Relaxed structures from a DFT study of a free-standing (011) film of 8 cation layers cut from polar orthorhombic (Pca21) Hf0.5Zr0.5O2; polar axis c, Hf and Zr in alternate planes, with 3 H2O taken up on each face and 1 × (H⁺ taken off on the positive face and H⁺ added on the negative face) per 37 Å² cell

They can include metastable forms, forms that only their symmetry keeps from distorting, and reference structures, such as a clean host or a free molecule. Many lattices were held, and may come from another functional. Learned potentials proposed many of the starting structures, and made any amorphous part.

A film (12 H, 8 Hf, 38 O and 8 Zr atoms), relaxed in r2SCAN+rVV10:
66
Lattice="5.2481 0 0 0.0182 7.1418 0 0 0 31.7" pbc="T T F"
H 0.345 3.422 6.986
H 4.443 5.658 7.516
O 0.291 4.044 7.716
H 1.27 5.622 7.654
O 1.502 6.563 7.844
H 2.516 6.617 7.855
O 4.061 6.374 8.052
H 3.443 5.038 8.987
O 4.057 1.695 9.309
Hf 0.099 0.099 9.428
O 1.37 1.763 9.411
Zr 0.1 3.344 9.669
O 3.328 4.381 9.716
O 0.669 5.274 10.11
Hf 2.784 1.671 10.955
O 3.905 6.931 10.979
O 1.275 0.18 11.344
Zr 2.367 5.41 11.295
O 4.425 2.786 11.556
O 1.697 3.343 11.644
O 3.825 5.14 12.861
Zr 5.014 7.058 12.89
O 3.203 0.999 13.123
Hf 0.133 3.579 13.119
O 1.216 5.436 13.138
O 0.602 1.569 13.732
O 3.977 3.36 14.657
Hf 2.773 5.22 14.715
Zr 2.424 1.734 14.826
O 1.375 3.642 14.92
O 4.513 6.407 14.937
O 1.897 6.884 15.483
O 3.809 1.56 16.445
Zr 5.044 3.412 16.531
Hf 0.133 7.127 16.617
O 1.187 1.833 16.73
O 3.251 4.591 16.717
O 0.616 5.13 17.245
O 3.966 6.909 18.182
Hf 2.737 1.635 18.288
Zr 2.401 5.31 18.394
O 1.329 0.047 18.495
O 4.492 2.793 18.557
O 1.856 3.317 19.039
O 3.837 5.113 19.976
Zr 5.031 6.989 20.026
O 3.237 0.969 20.27
Hf 0.1 3.509 20.289
O 1.198 5.399 20.34
O 0.635 1.512 20.822
O 3.848 3.268 21.71
Hf 2.746 5.051 21.763
Zr 2.4 1.76 21.952
O 1.355 3.566 22.095
O 4.42 6.381 22.07
H 5.186 6.472 22.66
O 1.801 6.82 22.651
H 0.333 3.438 23.501
H 2.196 6.81 23.533
O 2.965 1.802 23.949
O 3.023 4.807 23.998
H 3.929 4.383 24.194
H 4.514 2.65 24.303
H 2.404 4.12 24.291
O 5.155 3.394 24.388
H 2.465 1.51 24.714

A film (12 H, 8 Hf, 38 O and 8 Zr atoms), relaxed in r2SCAN+rVV10:
66
Lattice="5.2481 0 0 0.0182 7.1418 0 0 0 31.6" pbc="T T F"
H 0.349 3.422 6.988
H 4.447 5.659 7.523
O 0.297 4.044 7.719
H 1.274 5.623 7.655
O 1.506 6.565 7.843
H 2.52 6.617 7.859
O 4.065 6.373 8.061
H 3.453 5.039 8.995
O 4.065 1.695 9.313
Hf 0.108 0.099 9.433
O 1.378 1.762 9.415
Zr 0.108 3.344 9.672
O 3.338 4.381 9.722
O 0.679 5.274 10.114
Hf 2.793 1.671 10.961
O 3.914 6.931 10.984
O 1.284 0.18 11.348
Zr 2.376 5.41 11.3
O 4.436 2.784 11.56
O 1.708 3.343 11.65
O 3.835 5.139 12.865
Zr 5.023 7.058 12.893
O 3.212 1 13.127
Hf 0.143 3.578 13.124
O 1.226 5.436 13.143
O 0.613 1.568 13.738
O 3.99 3.359 14.664
Hf 2.784 5.219 14.72
Zr 2.436 1.734 14.832
O 1.387 3.641 14.925
O 4.523 6.407 14.94
O 1.907 6.883 15.487
O 3.819 1.558 16.451
Zr 5.057 3.41 16.538
Hf 0.144 7.127 16.617
O 1.199 1.832 16.733
O 3.267 4.594 16.723
O 0.632 5.132 17.247
O 3.977 6.908 18.19
Hf 2.749 1.633 18.299
Zr 2.407 5.309 18.399
O 1.337 0.049 18.493
O 4.505 2.789 18.559
O 1.873 3.319 19.031
O 3.87 5.12 20.001
Zr 5.05 6.992 20.02
O 3.231 0.96 20.294
Hf 0.118 3.5 20.293
O 1.208 5.397 20.324
O 0.63 1.499 20.817
O 3.872 3.235 21.706
Hf 2.787 5.026 21.754
Zr 2.384 1.735 21.986
O 1.394 3.583 22.04
O 4.511 6.36 22.143
H 0.961 6.603 22.643
O 1.932 6.743 22.652
H 4.286 7.017 22.824
H 0.697 2.864 23.504
O 3.513 1.561 23.783
H 5.127 1.656 23.933
O 0.82 1.98 23.903
H 3.378 3.489 24.042
O 3.229 4.464 23.991
H 2.98 1.104 24.442
H 2.521 4.669 24.612

A film (12 H, 8 Hf, 38 O and 8 Zr atoms), relaxed in r2SCAN+rVV10:
66
Lattice="5.2481 0 0 0.0182 7.1418 0 0 0 31.8" pbc="T T F"
H 0.017 3.478 6.983
H 4.434 5.535 7.728
O 0.074 4.052 7.75
H 1.345 5.799 7.793
O 4.184 6.447 8.018
H 3.167 6.574 8.059
O 1.647 6.619 8.213
H 2.811 4.395 8.927
O 4.055 1.645 9.385
Hf 0.189 0.105 9.574
O 1.366 1.847 9.58
Zr 0.014 3.335 9.703
O 3.214 4.268 9.792
O 0.62 5.2 10.286
Hf 2.808 1.688 11.088
O 3.92 6.92 11.09
O 1.302 0.168 11.436
Zr 2.377 5.395 11.414
O 4.488 2.787 11.623
O 1.811 3.332 11.931
O 3.839 5.144 12.962
Zr 5.017 7.057 13.001
O 3.215 1.006 13.22
Hf 0.158 3.586 13.222
O 1.229 5.462 13.249
O 0.603 1.565 13.846
O 3.984 3.365 14.759
Hf 2.781 5.223 14.821
Zr 2.429 1.747 14.926
O 1.375 3.652 15.032
O 4.519 6.407 15.039
O 1.907 6.891 15.588
O 3.815 1.565 16.544
Zr 5.049 3.418 16.634
Hf 0.141 7.134 16.718
O 1.194 1.84 16.831
O 3.256 4.595 16.821
O 0.62 5.138 17.349
O 3.971 6.916 18.283
Hf 2.743 1.641 18.389
Zr 2.404 5.317 18.497
O 1.333 0.055 18.597
O 4.498 2.797 18.659
O 1.861 3.324 19.141
O 3.841 5.119 20.078
Zr 5.034 6.996 20.127
O 3.24 0.975 20.372
Hf 0.105 3.515 20.391
O 1.202 5.406 20.442
O 0.639 1.519 20.925
O 3.852 3.274 21.812
Hf 2.75 5.058 21.865
Zr 2.403 1.767 22.055
O 1.359 3.573 22.197
O 4.424 6.387 22.173
H 5.19 6.479 22.762
O 1.805 6.827 22.754
H 0.337 3.447 23.606
H 2.198 6.816 23.636
O 2.967 1.812 24.052
O 3.026 4.815 24.1
H 3.932 4.393 24.297
H 4.518 2.66 24.408
H 2.408 4.126 24.393
O 5.159 3.405 24.493
H 2.468 1.517 24.817

A film (12 H, 8 Hf, 38 O and 8 Zr atoms), relaxed in r2SCAN+rVV10:
66
Lattice="5.2481 0 0 0.0182 7.1418 0 0 0 31.4" pbc="T T F"
H 0.351 3.416 6.978
H 4.45 5.652 7.509
O 0.296 4.038 7.708
H 1.278 5.615 7.652
O 1.51 6.556 7.843
H 2.525 6.61 7.852
O 4.068 6.369 8.044
H 3.448 5.032 8.98
O 4.061 1.688 9.302
Hf 0.104 0.093 9.422
O 1.374 1.757 9.402
Zr 0.104 3.338 9.661
O 3.332 4.375 9.707
O 0.671 5.267 10.105
Hf 2.788 1.665 10.948
O 3.909 6.925 10.971
O 1.28 0.174 11.336
Zr 2.371 5.404 11.287
O 4.43 2.779 11.548
O 1.703 3.336 11.637
O 3.829 5.133 12.852
Zr 5.017 7.052 12.88
O 3.207 0.994 13.113
Hf 0.138 3.573 13.111
O 1.22 5.43 13.13
O 0.607 1.562 13.725
O 3.984 3.354 14.651
Hf 2.778 5.213 14.706
Zr 2.429 1.728 14.818
O 1.382 3.634 14.912
O 4.517 6.402 14.925
O 1.902 6.878 15.473
O 3.812 1.553 16.439
Zr 5.049 3.405 16.525
Hf 0.138 7.122 16.602
O 1.192 1.826 16.72
O 3.26 4.59 16.708
O 0.625 5.126 17.231
O 3.972 6.902 18.173
Hf 2.742 1.625 18.287
Zr 2.4 5.302 18.384
O 1.329 0.042 18.481
O 4.495 2.79 18.544
O 1.867 3.311 19.018
O 3.854 5.126 19.991
Zr 5.042 6.985 20.004
O 3.225 0.945 20.278
Hf 0.106 3.495 20.278
O 1.188 5.385 20.306
O 0.618 1.5 20.798
O 3.849 3.226 21.657
Hf 2.764 5.024 21.738
Zr 2.369 1.736 21.966
O 1.38 3.587 22.054
O 4.51 6.345 22.165
H 0.964 6.622 22.633
O 1.933 6.762 22.596
H 4.259 7.053 22.785
H 0.783 2.848 23.604
O 3.537 1.558 23.74
H 5.141 1.644 23.886
O 0.851 1.921 23.899
H 3.428 3.513 24.006
O 3.237 4.48 23.973
H 4.065 4.916 24.209
H 3.012 1.125 24.422

A film (12 H, 8 Hf, 38 O and 8 Zr atoms), relaxed in r2SCAN+rVV10:
66
Lattice="5.2481 0 0 0.0182 7.1418 0 0 0 31.9" pbc="T T F"
H 5.038 3.377 7.017
O 5.199 3.888 7.811
H 4.757 5.424 7.819
O 4.459 6.346 8.092
H 3.464 6.352 8.208
H 2.321 0.522 8.563
O 1.962 6.78 8.706
H 2.742 4.518 9.093
O 4.014 1.582 9.539
Hf 0.21 0.084 9.789
O 1.32 1.897 9.818
Zr 5.18 3.343 9.785
O 3.185 4.296 9.921
O 0.631 5.166 10.407
Hf 2.801 1.678 11.294
O 3.946 6.907 11.293
O 1.308 0.144 11.637
Zr 2.382 5.38 11.579
O 4.493 2.801 11.748
O 1.855 3.329 12.161
O 3.829 5.137 13.138
Zr 5.017 7.038 13.196
O 3.22 1.015 13.393
Hf 0.152 3.57 13.377
O 1.215 5.445 13.417
O 0.598 1.564 14.012
O 3.981 3.359 14.93
Hf 2.769 5.21 14.991
Zr 2.422 1.751 15.097
O 1.364 3.648 15.208
O 4.508 6.398 15.218
O 1.895 6.887 15.745
O 3.808 1.558 16.716
Zr 5.043 3.413 16.806
Hf 0.138 7.131 16.889
O 1.191 1.834 17
O 3.252 4.59 16.994
O 0.62 5.135 17.52
O 3.966 6.909 18.458
Hf 2.74 1.634 18.566
Zr 2.397 5.31 18.67
O 1.326 0.052 18.762
O 4.497 2.786 18.83
O 1.864 3.319 19.302
O 3.862 5.121 20.271
Zr 5.039 6.994 20.29
O 3.221 0.96 20.564
Hf 0.109 3.5 20.563
O 1.2 5.399 20.594
O 0.621 1.499 21.089
O 3.863 3.236 21.975
Hf 2.778 5.027 22.024
Zr 2.376 1.735 22.257
O 1.386 3.583 22.31
O 4.503 6.36 22.413
H 0.954 6.603 22.916
O 1.925 6.743 22.926
H 4.278 7.016 23.094
H 0.691 2.866 23.774
O 3.507 1.562 24.054
H 5.121 1.657 24.204
O 0.814 1.982 24.174
H 3.374 3.49 24.311
O 3.222 4.464 24.261
H 2.974 1.105 24.713
H 2.516 4.667 24.883
